Relaxed structures from a DFT study of a vacancy of Mo beside an adatom of H in free-standing monolayer 2H-MoS2

They can include metastable forms and reference structures, such as a clean host or a free molecule. Learned potentials proposed many of the starting structures, and made any amorphous part.

A slab (HMo35S72, charge -1), relaxed in r2SCAN+rVV10:
108
Lattice="19.0338 0 0 -9.5169 16.4837 0 0 0 19" pbc="T T F"
S 6.319 1.82 7.349
S 0.001 1.963 7.337
S 4.737 4.559 7.35
S 1.581 4.656 7.338
S -3.176 7.334 7.347
S -0.001 7.359 7.344
S -4.752 10.064 7.347
S -1.573 10.079 7.349
S -3.143 12.801 7.344
S -7.818 15.502 7.337
S -4.694 15.522 7.338
S 3.086 1.78 7.362
S 9.511 1.826 7.364
S 12.692 1.82 7.383
S 15.888 1.807 7.412
S -1.6 4.602 7.367
S 7.916 4.568 7.357
S 11.093 4.568 7.362
S 14.268 4.56 7.368
S 3.177 7.349 7.354
S 6.338 7.32 7.364
S 9.504 7.32 7.361
S 12.68 7.319 7.356
S 1.6 10.089 7.359
S 4.767 10.086 7.376
S 7.923 10.077 7.383
S 11.085 10.073 7.367
S -6.331 12.794 7.366
S 0.023 12.822 7.359
S 3.193 12.831 7.386
S 6.366 12.838 7.428
S 9.51 12.851 7.41
S -1.562 15.559 7.354
S 1.604 15.567 7.376
S 4.786 15.574 7.428
S 8.118 15.675 7.758
Mo 4.713 2.719 8.894
Mo 7.909 2.736 8.91
Mo 11.093 2.743 8.925
Mo 14.27 2.739 8.943
Mo 1.49 2.826 8.878
Mo -3.187 5.518 8.911
Mo -0.005 5.545 8.906
Mo 3.172 5.517 8.905
Mo 6.326 5.478 8.91
Mo 9.503 5.485 8.914
Mo 12.68 5.49 8.914
Mo -4.759 8.24 8.905
Mo 4.757 8.245 8.92
Mo 7.923 8.232 8.924
Mo 11.096 8.233 8.914
Mo -1.586 8.256 8.905
Mo 1.587 8.26 8.911
Mo -6.33 10.963 8.911
Mo -3.159 10.98 8.905
Mo 0.009 10.993 8.913
Mo 3.176 10.993 8.932
Mo 9.509 10.985 8.942
Mo -7.901 13.696 8.948
Mo -4.716 13.705 8.905
Mo -1.569 13.726 8.91
Mo 1.593 13.735 8.932
Mo -6.325 16.357 8.879
Mo -3.152 16.47 8.904
Mo 0.004 16.478 8.92
Mo 12.68 0.003 8.952
Mo -1.603 2.794 8.95
Mo 6.343 10.976 8.952
Mo 4.753 13.732 8.97
Mo 7.924 13.725 9.019
Mo 6.334 16.476 9.018
S 3.071 1.772 10.401
S 6.305 1.821 10.456
S 9.495 1.829 10.471
S 12.671 1.841 10.497
S 15.87 1.87 10.519
S -0.008 1.959 10.462
S 4.731 4.546 10.456
S -1.598 4.642 10.469
S 1.578 4.632 10.459
S 7.911 4.566 10.465
S 11.09 4.579 10.472
S 14.267 4.589 10.475
S -3.175 7.342 10.466
S 3.169 7.335 10.469
S 6.334 7.306 10.472
S 9.512 7.312 10.472
S 12.686 7.323 10.464
S -0.003 7.357 10.469
S 7.931 10.05 10.496
S -4.745 10.061 10.465
S -1.58 10.075 10.466
S 1.584 10.077 10.477
S 4.749 10.059 10.492
S 11.109 10.057 10.474
S -6.296 12.778 10.468
S -3.146 12.801 10.468
S 0.003 12.815 10.477
S 3.158 12.811 10.504
S 6.322 12.782 10.532
S 9.557 12.804 10.519
S -7.827 15.5 10.459
S -4.715 15.532 10.459
S -1.579 15.558 10.468
S 1.571 15.565 10.492
S 4.715 15.564 10.532
S 7.911 15.553 10.665
H 7.116 15.095 11.663

A slab (HMo35S72, charge -1, net moment 4 μB), relaxed in r2SCAN+rVV10:
108
Lattice="19.0338 0 0 -9.5169 16.4837 0 0 0 19" pbc="T T F"
S 0.027 1.819 7.424
S 3.169 1.829 7.373
S 6.351 1.83 7.377
S 9.524 1.83 7.387
S 12.7 1.823 7.404
S 15.888 1.794 7.433
S -1.579 4.576 7.386
S 1.587 4.607 7.368
S 4.761 4.584 7.377
S 7.935 4.581 7.383
S 11.109 4.576 7.39
S 14.284 4.565 7.395
S -3.172 7.324 7.384
S -0.002 7.335 7.379
S 3.173 7.335 7.38
S 6.348 7.332 7.388
S 9.518 7.332 7.39
S 12.689 7.326 7.388
S -4.759 10.074 7.384
S -1.586 10.073 7.381
S 1.585 10.075 7.385
S 4.754 10.074 7.394
S 7.929 10.086 7.405
S 11.096 10.086 7.396
S -6.342 12.827 7.386
S -3.165 12.814 7.379
S 0.001 12.817 7.385
S 3.167 12.817 7.402
S 6.331 12.819 7.421
S 9.499 12.861 7.432
S -7.927 15.597 7.426
S -4.733 15.553 7.368
S -1.578 15.563 7.38
S 1.586 15.563 7.394
S 4.751 15.556 7.421
S 8.002 15.608 7.635
Mo 4.761 2.748 8.928
Mo 7.933 2.747 8.936
Mo 11.106 2.745 8.948
Mo 1.595 2.785 8.922
Mo -3.167 5.498 8.943
Mo 0.003 5.508 8.937
Mo 3.175 5.506 8.933
Mo 6.346 5.496 8.937
Mo 9.52 5.496 8.941
Mo 12.694 5.493 8.944
Mo -4.756 8.243 8.94
Mo -1.586 8.245 8.938
Mo 1.584 8.245 8.938
Mo 4.755 8.24 8.943
Mo 7.931 8.244 8.948
Mo 11.105 8.246 8.944
Mo -6.339 10.991 8.944
Mo -3.169 10.986 8.938
Mo -0.003 10.987 8.94
Mo -4.744 13.731 8.937
Mo -1.584 13.732 8.938
Mo -6.306 16.472 8.922
Mo -3.16 16.479 8.933
Mo -0.003 16.48 8.943
Mo 14.284 2.741 8.962
Mo -1.563 2.762 8.959
Mo 3.162 10.982 8.951
Mo 6.328 10.976 8.965
Mo 9.516 10.998 8.963
Mo -7.906 13.747 8.959
Mo 1.575 13.73 8.951
Mo 4.735 13.722 8.977
Mo 7.881 13.698 9.011
Mo 3.153 16.475 8.965
Mo 6.287 16.459 9.012
S 0.027 1.806 10.436
S -7.939 15.603 10.434
S 3.164 1.826 10.471
S 6.343 1.831 10.487
S 9.513 1.832 10.497
S 12.685 1.834 10.512
S 15.881 1.84 10.522
S -1.572 4.595 10.503
S 1.588 4.594 10.493
S 4.758 4.576 10.487
S 7.931 4.578 10.492
S 11.105 4.581 10.498
S 14.282 4.583 10.503
S -3.169 7.329 10.496
S -0.001 7.333 10.495
S 3.168 7.325 10.495
S 6.343 7.321 10.497
S 9.52 7.325 10.498
S 12.693 7.327 10.497
S -4.753 10.073 10.496
S -1.588 10.072 10.495
S 1.575 10.067 10.5
S 4.741 10.055 10.51
S 7.931 10.067 10.512
S 11.111 10.076 10.503
S -6.323 12.824 10.504
S -3.166 12.815 10.494
S -0.01 12.813 10.5
S 3.143 12.803 10.517
S 6.298 12.776 10.546
S 9.534 12.833 10.522
S 4.697 15.549 10.546
S -4.743 15.561 10.494
S -1.588 15.564 10.495
S 1.562 15.561 10.51
S 7.894 15.546 10.632
H 7.102 15.088 11.632

A slab (HMo35S72, charge -1, net moment 2 μB), relaxed in HSE06:
108
Lattice="18.902 0 0 -9.451 16.3696 0 0 0 19" pbc="T T F"
S 9.457 1.816 7.833
S 12.624 1.809 7.822
S 15.824 1.775 7.83
S 0.021 1.928 7.841
S 4.731 4.541 7.839
S 7.884 4.541 7.834
S 11.038 4.541 7.828
S 14.195 4.532 7.822
S -1.567 4.608 7.82
S 1.593 4.59 7.833
S -3.154 7.295 7.827
S 0 7.307 7.82
S 3.153 7.291 7.824
S 6.307 7.272 7.833
S 9.46 7.273 7.835
S 12.606 7.272 7.835
S -4.733 10.014 7.846
S -1.587 10.018 7.833
S 1.562 10.012 7.826
S 4.714 9.995 7.826
S 7.883 10.003 7.842
S -0.018 12.734 7.833
S 3.123 12.716 7.823
S 6.272 12.695 7.837
S 4.677 15.421 7.822
S 7.79 15.385 7.845
S -1.587 15.46 7.844
S 1.557 15.452 7.827
S 3.132 1.795 7.883
S 6.297 1.813 7.852
S 11.028 10.01 7.855
S -6.31 12.746 7.882
S -3.166 12.74 7.857
S 9.461 12.759 7.886
S -4.742 15.459 7.879
S -7.983 15.522 8.09
Mo -1.496 2.786 9.349
Mo 6.309 0 9.407
Mo 4.729 2.733 9.401
Mo 7.886 2.727 9.385
Mo 11.045 2.721 9.373
Mo 14.216 2.705 9.36
Mo 1.583 2.796 9.404
Mo 9.462 5.45 9.378
Mo 12.617 5.443 9.373
Mo -3.151 5.476 9.37
Mo 0.008 5.505 9.373
Mo 3.165 5.489 9.379
Mo 6.309 5.455 9.381
Mo -4.724 8.188 9.383
Mo -1.576 8.201 9.377
Mo 1.573 8.201 9.375
Mo 4.723 8.186 9.376
Mo 7.881 8.179 9.383
Mo 11.032 8.177 9.388
Mo -6.296 10.906 9.41
Mo -3.153 10.915 9.394
Mo -0.009 10.918 9.381
Mo 3.135 10.906 9.376
Mo 6.28 10.884 9.383
Mo 9.449 10.908 9.405
Mo -4.723 13.64 9.424
Mo -1.579 13.642 9.393
Mo 1.56 13.633 9.378
Mo 4.687 13.61 9.377
Mo 7.821 13.601 9.408
Mo 6.289 16.271 9.353
Mo -0.002 16.367 9.382
Mo 3.133 16.36 9.371
Mo -7.857 13.617 9.459
Mo -6.268 16.364 9.458
S 6.314 1.829 10.943
S 9.469 1.819 10.925
S 12.634 1.812 10.913
S 15.834 1.772 10.872
S 0.021 1.955 10.943
S 7.888 4.547 10.927
S 11.043 4.537 10.921
S 14.199 4.521 10.913
S -1.568 4.59 10.911
S 1.588 4.619 10.934
S 4.732 4.562 10.933
S -3.148 7.282 10.925
S 0 7.304 10.928
S 3.151 7.296 10.928
S 6.303 7.273 10.925
S 9.457 7.264 10.929
S 12.61 7.258 10.927
S -4.718 9.991 10.944
S -1.575 10.007 10.934
S 1.566 10.008 10.928
S 4.707 9.991 10.93
S 7.866 9.989 10.936
S 11.024 9.987 10.946
S -0.004 12.73 10.934
S 3.124 12.717 10.93
S 6.244 12.685 10.938
S 4.689 15.433 10.915
S 7.769 15.377 10.944
S -1.561 15.46 10.943
S 1.569 15.455 10.925
H -8.862 16.041 10.85
S 3.145 1.846 10.957
S -6.274 12.697 10.984
S -3.138 12.725 10.952
S 9.426 12.724 10.96
S -4.68 15.455 10.983
S -7.724 15.374 11.18

A slab (HMo35S72, charge -1), relaxed in HSE06:
108
Lattice="18.902 0 0 -9.451 16.3696 0 0 0 19" pbc="T T F"
S 0.004 1.968 7.34
S 1.572 4.634 7.342
S -7.753 15.391 7.346
S -4.655 15.414 7.343
S 3.064 1.768 7.37
S 6.278 1.81 7.355
S 9.448 1.816 7.372
S 12.605 1.81 7.392
S 15.781 1.797 7.419
S 4.708 4.531 7.355
S 7.865 4.54 7.363
S 11.019 4.54 7.37
S 14.171 4.531 7.377
S -1.588 4.578 7.373
S -3.152 7.288 7.355
S 0.002 7.315 7.35
S 3.159 7.303 7.361
S 6.297 7.273 7.372
S 9.441 7.272 7.37
S 12.594 7.271 7.365
S -4.717 9.997 7.356
S -1.559 10.013 7.356
S 1.593 10.024 7.368
S 4.738 10.02 7.386
S 7.87 10.01 7.393
S 11.01 10.006 7.378
S -6.284 12.706 7.375
S -3.117 12.714 7.351
S 0.027 12.737 7.368
S 3.174 12.745 7.396
S 6.324 12.75 7.439
S 9.446 12.763 7.419
S -1.547 15.453 7.361
S 1.596 15.462 7.385
S 4.752 15.469 7.438
S 8.066 15.571 7.784
Mo 4.683 2.703 8.891
Mo 7.856 2.721 8.908
Mo 11.018 2.728 8.925
Mo 14.173 2.723 8.943
Mo -1.592 2.783 8.946
Mo 1.483 2.819 8.876
Mo 6.285 5.443 8.908
Mo 9.44 5.449 8.914
Mo -3.162 5.484 8.91
Mo -0.002 5.514 8.903
Mo 3.154 5.483 8.902
Mo 12.594 5.455 8.915
Mo -4.724 8.186 8.906
Mo -1.573 8.203 8.904
Mo 1.579 8.207 8.91
Mo 4.727 8.191 8.92
Mo 7.872 8.176 8.925
Mo 11.021 8.178 8.915
Mo -6.283 10.889 8.912
Mo -3.134 10.906 8.905
Mo 0.012 10.92 8.914
Mo 3.157 10.92 8.933
Mo 9.444 10.91 8.944
Mo -7.844 13.597 8.947
Mo -4.678 13.612 8.904
Mo -1.555 13.633 8.91
Mo 1.585 13.643 8.933
Mo -6.27 16.242 8.88
Mo -3.126 16.358 8.902
Mo 0.007 16.367 8.92
Mo 12.593 0.006 8.954
Mo 6.302 10.902 8.955
Mo 4.722 13.639 8.974
Mo 7.871 13.631 9.024
Mo 6.291 16.363 9.02
S 3.051 1.762 10.389
S 6.263 1.811 10.445
S 4.701 4.517 10.445
S 1.57 4.609 10.448
S 9.431 1.82 10.463
S 12.585 1.832 10.489
S 15.766 1.866 10.51
S -0.001 1.967 10.458
S 7.858 4.536 10.455
S -1.583 4.616 10.459
S 11.016 4.55 10.464
S 14.171 4.56 10.466
S -3.15 7.294 10.457
S 0 7.311 10.459
S 3.149 7.287 10.459
S 6.292 7.256 10.463
S 9.449 7.263 10.465
S 12.601 7.274 10.457
S -4.709 9.994 10.458
S -1.567 10.009 10.458
S 1.575 10.009 10.469
S 4.718 9.99 10.485
S 7.879 9.981 10.49
S 11.035 9.989 10.467
S -6.248 12.692 10.46
S -3.121 12.714 10.46
S 0.005 12.729 10.469
S 3.137 12.724 10.498
S 6.279 12.694 10.528
S 9.499 12.715 10.514
S -7.754 15.391 10.457
S -4.674 15.424 10.45
S -1.566 15.453 10.459
S 1.561 15.46 10.484
S 4.683 15.459 10.528
S 7.852 15.445 10.655
H 7.069 14.992 11.66

A slab (HMo35S72, charge -1, net moment 4 μB), relaxed in HSE06:
108
Lattice="18.902 0 0 -9.451 16.3696 0 0 0 19" pbc="T T F"
S 0.03 1.798 7.439
S 3.15 1.819 7.381
S 6.308 1.818 7.386
S 9.459 1.818 7.396
S 12.612 1.809 7.414
S 15.778 1.782 7.446
S -1.567 4.54 7.395
S 7.881 4.55 7.391
S 11.032 4.544 7.397
S 14.184 4.533 7.403
S 1.576 4.574 7.376
S 4.729 4.554 7.386
S -3.15 7.273 7.391
S -0.002 7.282 7.387
S 3.151 7.284 7.388
S 6.304 7.282 7.396
S 9.451 7.281 7.397
S 12.601 7.275 7.395
S -4.728 10.005 7.391
S -1.575 10.003 7.388
S 1.573 10.006 7.393
S 4.721 10.005 7.404
S 7.873 10.017 7.414
S 11.018 10.017 7.403
S -6.302 12.742 7.395
S -3.145 12.726 7.387
S 0.001 12.729 7.393
S 3.145 12.729 7.413
S 6.285 12.73 7.433
S 9.432 12.773 7.445
S -4.701 15.447 7.376
S 4.717 15.447 7.433
S -7.879 15.496 7.44
S -1.567 15.456 7.388
S 1.574 15.455 7.404
S 7.937 15.495 7.636
Mo 4.73 2.731 8.928
Mo 7.879 2.729 8.937
Mo 11.029 2.727 8.948
Mo 1.588 2.766 8.923
Mo -3.145 5.459 8.942
Mo 0.003 5.469 8.937
Mo 3.153 5.468 8.933
Mo 6.303 5.459 8.937
Mo 9.454 5.458 8.941
Mo 12.606 5.456 8.943
Mo -4.724 8.186 8.938
Mo -1.576 8.188 8.936
Mo 1.572 8.188 8.938
Mo 4.721 8.183 8.944
Mo 7.876 8.187 8.948
Mo 11.028 8.188 8.943
Mo -6.296 10.916 8.942
Mo -3.148 10.911 8.936
Mo -0.004 10.91 8.94
Mo -4.713 13.637 8.936
Mo -1.574 13.637 8.938
Mo -6.261 16.362 8.923
Mo -3.139 16.366 8.933
Mo -0.003 16.366 8.944
Mo -1.554 2.742 8.964
Mo 14.183 2.724 8.964
Mo 3.139 10.905 8.952
Mo 6.283 10.899 8.967
Mo 9.451 10.921 8.964
Mo 1.563 13.635 8.952
Mo 4.7 13.627 8.981
Mo 7.825 13.599 9.016
Mo -7.853 13.652 8.963
Mo 6.239 16.346 9.017
Mo 3.13 16.361 8.968
S 0.027 1.795 10.433
S -7.884 15.496 10.43
S 3.145 1.816 10.464
S 6.3 1.819 10.479
S 9.447 1.82 10.489
S 12.595 1.823 10.506
S 15.77 1.832 10.517
S 4.725 4.546 10.479
S 7.876 4.547 10.484
S -1.561 4.565 10.496
S 1.577 4.563 10.486
S 11.028 4.55 10.49
S 14.182 4.554 10.495
S -3.148 7.279 10.486
S -0.002 7.282 10.486
S 3.145 7.275 10.487
S 6.299 7.271 10.489
S 9.455 7.275 10.49
S 12.605 7.277 10.487
S -4.721 10.004 10.486
S -1.579 10.001 10.486
S 1.562 9.996 10.492
S 4.706 9.984 10.503
S 7.876 9.996 10.505
S 11.035 10.005 10.495
S -6.278 12.735 10.496
S -3.145 12.727 10.485
S -0.013 12.724 10.493
S 3.119 12.713 10.512
S 6.252 12.686 10.542
S 9.471 12.741 10.516
S 4.662 15.44 10.543
S -4.711 15.454 10.486
S -1.578 15.456 10.487
S 1.549 15.453 10.503
S 7.835 15.436 10.623
H 7.048 14.982 11.624

A slab (HMo35S72, charge -1), relaxed in HSE06:
108
Lattice="18.902 0 0 -9.451 16.3696 0 0 0 19" pbc="T T F"
S 6.298 1.81 7.839
S 9.457 1.815 7.82
S 12.625 1.81 7.807
S 15.832 1.773 7.818
S 0.007 1.946 7.818
S 4.732 4.535 7.825
S 7.885 4.539 7.818
S 11.04 4.539 7.813
S 14.197 4.531 7.807
S -1.568 4.622 7.801
S 1.591 4.582 7.822
S -3.154 7.298 7.812
S 0.001 7.31 7.804
S 3.153 7.288 7.807
S 6.309 7.27 7.814
S 9.462 7.271 7.818
S 12.608 7.272 7.82
S -4.732 10.016 7.832
S -1.587 10.02 7.818
S 1.562 10.011 7.808
S 4.716 9.994 7.806
S 7.889 10.004 7.824
S 11.033 10.01 7.839
S -3.167 12.741 7.845
S -0.02 12.734 7.818
S 3.12 12.714 7.803
S 6.278 12.699 7.82
S 4.664 15.417 7.799
S 7.768 15.389 7.814
S -1.589 15.459 7.832
S 1.553 15.452 7.811
S 3.128 1.793 7.872
S -6.311 12.748 7.877
S 9.462 12.764 7.87
S -4.745 15.461 7.877
S -8.022 15.545 8.157
Mo 14.219 2.704 9.345
Mo -1.488 2.805 9.332
Mo 6.278 16.255 9.331
Mo 6.312 0.001 9.399
Mo 4.731 2.727 9.389
Mo 7.887 2.726 9.372
Mo 11.047 2.72 9.358
Mo 1.591 2.79 9.396
Mo 9.464 5.449 9.362
Mo 12.619 5.443 9.359
Mo -3.151 5.48 9.355
Mo 0.007 5.51 9.358
Mo 3.166 5.486 9.363
Mo 6.31 5.454 9.364
Mo -4.724 8.189 9.369
Mo -1.575 8.203 9.362
Mo 1.575 8.201 9.357
Mo 4.725 8.185 9.357
Mo 7.883 8.178 9.363
Mo 11.033 8.176 9.372
Mo -6.296 10.903 9.398
Mo -3.152 10.916 9.381
Mo -0.008 10.918 9.364
Mo 3.136 10.905 9.357
Mo 6.283 10.885 9.361
Mo 9.455 10.909 9.388
Mo -4.719 13.638 9.417
Mo -1.579 13.641 9.381
Mo 1.559 13.632 9.361
Mo 4.683 13.609 9.357
Mo 7.83 13.597 9.393
Mo -0.003 16.366 9.368
Mo 3.13 16.359 9.354
Mo -7.857 13.623 9.459
Mo -6.275 16.361 9.46
S 15.845 1.764 10.848
S 6.318 1.829 10.933
S 9.471 1.819 10.912
S 12.638 1.811 10.897
S 0.012 1.969 10.931
S 7.888 4.548 10.912
S 11.044 4.537 10.905
S 14.201 4.519 10.898
S -1.568 4.601 10.9
S 1.588 4.618 10.916
S 4.734 4.561 10.916
S -3.148 7.285 10.911
S 0.003 7.308 10.913
S 3.154 7.295 10.909
S 6.304 7.274 10.906
S 9.456 7.264 10.912
S 12.611 7.258 10.912
S -4.716 9.99 10.932
S -1.573 10.007 10.92
S 1.569 10.007 10.91
S 4.711 9.991 10.909
S 7.868 9.989 10.916
S 11.025 9.984 10.933
S -3.134 12.723 10.943
S -0.002 12.728 10.919
S 3.124 12.713 10.912
S 6.246 12.685 10.914
S 4.682 15.427 10.899
S 7.753 15.376 10.927
S -1.558 15.459 10.931
S 1.568 15.453 10.91
H -8.847 16.025 10.873
S 3.144 1.853 10.952
S -6.271 12.691 10.976
S 9.418 12.721 10.95
S -4.675 15.454 10.976
S -7.707 15.362 11.201

A slab (HMo35S72, charge -2, net moment 1 μB), relaxed in r2SCAN+rVV10:
108
Lattice="19.0338 0 0 -9.5169 16.4837 0 0 0 19" pbc="T T F"
S 3.082 1.777 7.404
S 6.315 1.818 7.384
S 9.509 1.826 7.393
S 12.692 1.824 7.409
S 15.878 1.812 7.425
S -0.017 1.975 7.363
S -1.604 4.629 7.388
S 1.577 4.648 7.375
S 4.734 4.557 7.383
S 7.915 4.568 7.389
S 11.095 4.571 7.394
S 14.272 4.572 7.399
S -3.173 7.344 7.384
S 3.175 7.349 7.385
S 6.337 7.32 7.394
S 9.508 7.321 7.395
S 12.685 7.323 7.394
S 0.001 7.364 7.379
S -4.744 10.065 7.386
S -1.571 10.083 7.385
S 1.599 10.09 7.39
S 4.766 10.085 7.401
S 7.927 10.076 7.411
S 11.097 10.071 7.402
S -6.316 12.782 7.395
S -3.142 12.802 7.381
S 0.021 12.823 7.39
S 3.191 12.83 7.41
S 6.366 12.836 7.439
S 9.511 12.837 7.429
S -7.831 15.488 7.38
S -4.707 15.524 7.378
S -1.566 15.557 7.386
S 1.6 15.566 7.4
S 4.78 15.572 7.436
S 8.09 15.66 7.713
Mo 4.712 2.719 8.931
Mo 7.908 2.735 8.941
Mo 1.49 2.819 8.922
Mo -3.184 5.53 8.947
Mo 3.171 5.52 8.937
Mo 6.324 5.478 8.941
Mo 9.504 5.485 8.946
Mo 12.683 5.491 8.948
Mo -0.006 5.55 8.938
Mo -4.754 8.244 8.945
Mo 4.756 8.247 8.949
Mo 11.099 8.234 8.949
Mo -1.582 8.261 8.943
Mo 1.588 8.263 8.944
Mo -6.32 10.961 8.95
Mo -3.154 10.982 8.944
Mo 0.012 10.996 8.947
Mo -4.715 13.703 8.943
Mo -1.567 13.726 8.945
Mo -6.334 16.361 8.928
Mo -3.153 16.468 8.939
Mo 0.004 16.477 8.949
Mo 15.845 -0.001 9.016
Mo 11.093 2.743 8.952
Mo 14.273 2.747 8.964
Mo -1.601 2.811 8.952
Mo 7.923 8.231 8.954
Mo 3.177 10.994 8.958
Mo 6.34 10.981 8.973
Mo 9.516 10.982 8.969
Mo -7.893 13.687 8.963
Mo 1.594 13.736 8.958
Mo 4.758 13.734 8.984
Mo 7.933 13.714 9.022
Mo 3.164 16.481 8.971
S 3.075 1.776 10.447
S 6.306 1.82 10.489
S 9.498 1.828 10.5
S 12.678 1.838 10.516
S -0.013 1.938 10.469
S 15.875 1.862 10.525
S 4.73 4.549 10.489
S -1.596 4.64 10.502
S 1.577 4.633 10.491
S 7.911 4.565 10.495
S 11.092 4.576 10.502
S 14.271 4.589 10.505
S -3.17 7.347 10.505
S 3.17 7.337 10.5
S 6.333 7.308 10.501
S 9.511 7.314 10.503
S 12.689 7.323 10.5
S 0.001 7.359 10.504
S -4.739 10.063 10.507
S -1.574 10.08 10.504
S 1.589 10.081 10.508
S 4.752 10.064 10.518
S 7.93 10.055 10.519
S 11.112 10.059 10.508
S -6.298 12.78 10.506
S -3.143 12.804 10.505
S 0.009 12.819 10.509
S 3.166 12.816 10.524
S 6.331 12.792 10.546
S 9.551 12.805 10.536
S -7.845 15.502 10.48
S -4.716 15.532 10.495
S -1.577 15.559 10.501
S 1.576 15.565 10.516
S 4.728 15.567 10.544
S 7.938 15.57 10.64
H 7.141 15.111 11.637

A slab (HMo35S72, charge -2, net moment 3 μB), relaxed in r2SCAN+rVV10:
108
Lattice="19.0338 0 0 -9.5169 16.4837 0 0 0 19" pbc="T T F"
S 3.132 1.807 7.373
S 6.336 1.823 7.378
S 9.519 1.828 7.392
S 12.702 1.822 7.411
S 15.897 1.8 7.443
S -0.011 1.91 7.37
S -1.59 4.604 7.393
S 1.581 4.62 7.375
S 4.747 4.574 7.378
S 7.927 4.576 7.386
S 11.104 4.573 7.394
S 14.281 4.566 7.4
S -3.171 7.335 7.386
S 0.001 7.349 7.38
S 3.172 7.341 7.383
S 6.343 7.329 7.392
S 9.513 7.329 7.394
S 12.688 7.325 7.393
S -4.749 10.069 7.386
S -1.577 10.078 7.384
S 1.591 10.082 7.389
S 4.759 10.079 7.4
S 7.93 10.088 7.411
S 11.095 10.083 7.4
S -6.324 12.803 7.393
S -3.151 12.808 7.38
S 0.011 12.819 7.389
S 3.175 12.822 7.409
S 6.338 12.827 7.425
S 9.507 12.866 7.442
S -7.867 15.518 7.37
S -4.724 15.542 7.374
S -1.572 15.559 7.383
S 1.592 15.564 7.4
S 4.762 15.557 7.425
S 8.054 15.638 7.667
Mo 4.737 2.734 8.924
Mo 7.922 2.742 8.938
Mo 1.551 2.78 8.911
Mo -3.176 5.517 8.948
Mo -0.001 5.53 8.938
Mo 3.171 5.513 8.934
Mo 6.336 5.488 8.938
Mo 9.513 5.491 8.944
Mo 12.69 5.492 8.948
Mo -4.753 8.244 8.944
Mo 4.754 8.243 8.947
Mo 11.102 8.243 8.948
Mo -1.582 8.254 8.942
Mo 1.586 8.254 8.942
Mo -6.326 10.974 8.948
Mo -3.159 10.985 8.942
Mo 0.004 10.991 8.946
Mo -4.728 13.716 8.938
Mo -1.575 13.729 8.942
Mo -6.333 16.436 8.911
Mo -3.156 16.472 8.934
Mo 0 16.478 8.947
Mo 11.102 2.743 8.952
Mo 14.284 2.744 8.968
Mo -1.556 2.789 8.964
Mo 7.927 8.242 8.952
Mo 3.167 10.987 8.957
Mo 6.332 10.981 8.971
Mo 9.519 10.997 8.968
Mo -7.879 13.74 8.963
Mo 1.582 13.732 8.957
Mo 4.742 13.726 8.984
Mo 7.882 13.705 9.017
Mo 3.16 16.475 8.971
Mo 6.294 16.456 9.017
S 3.123 1.802 10.454
S 6.323 1.825 10.484
S 9.505 1.83 10.498
S 12.685 1.834 10.516
S 15.889 1.846 10.524
S -0.008 1.886 10.482
S -1.583 4.624 10.503
S 1.584 4.598 10.484
S 4.743 4.562 10.485
S 7.921 4.572 10.493
S 11.099 4.578 10.501
S 14.279 4.586 10.508
S -3.168 7.34 10.502
S 0.002 7.345 10.501
S 3.168 7.329 10.499
S 6.338 7.315 10.499
S 9.515 7.322 10.501
S 12.691 7.326 10.499
S -4.744 10.068 10.502
S -1.58 10.076 10.502
S 1.581 10.072 10.507
S 4.745 10.058 10.515
S 7.932 10.067 10.516
S 11.111 10.072 10.508
S -6.303 12.8 10.503
S -3.154 12.812 10.501
S -0.003 12.816 10.506
S 3.151 12.807 10.523
S 9.544 12.836 10.523
S -7.887 15.533 10.482
S -4.742 15.555 10.483
S -1.586 15.561 10.498
S 1.567 15.563 10.515
S 6.305 12.783 10.555
S 4.707 15.551 10.555
S 7.925 15.564 10.625
H 7.136 15.108 11.63
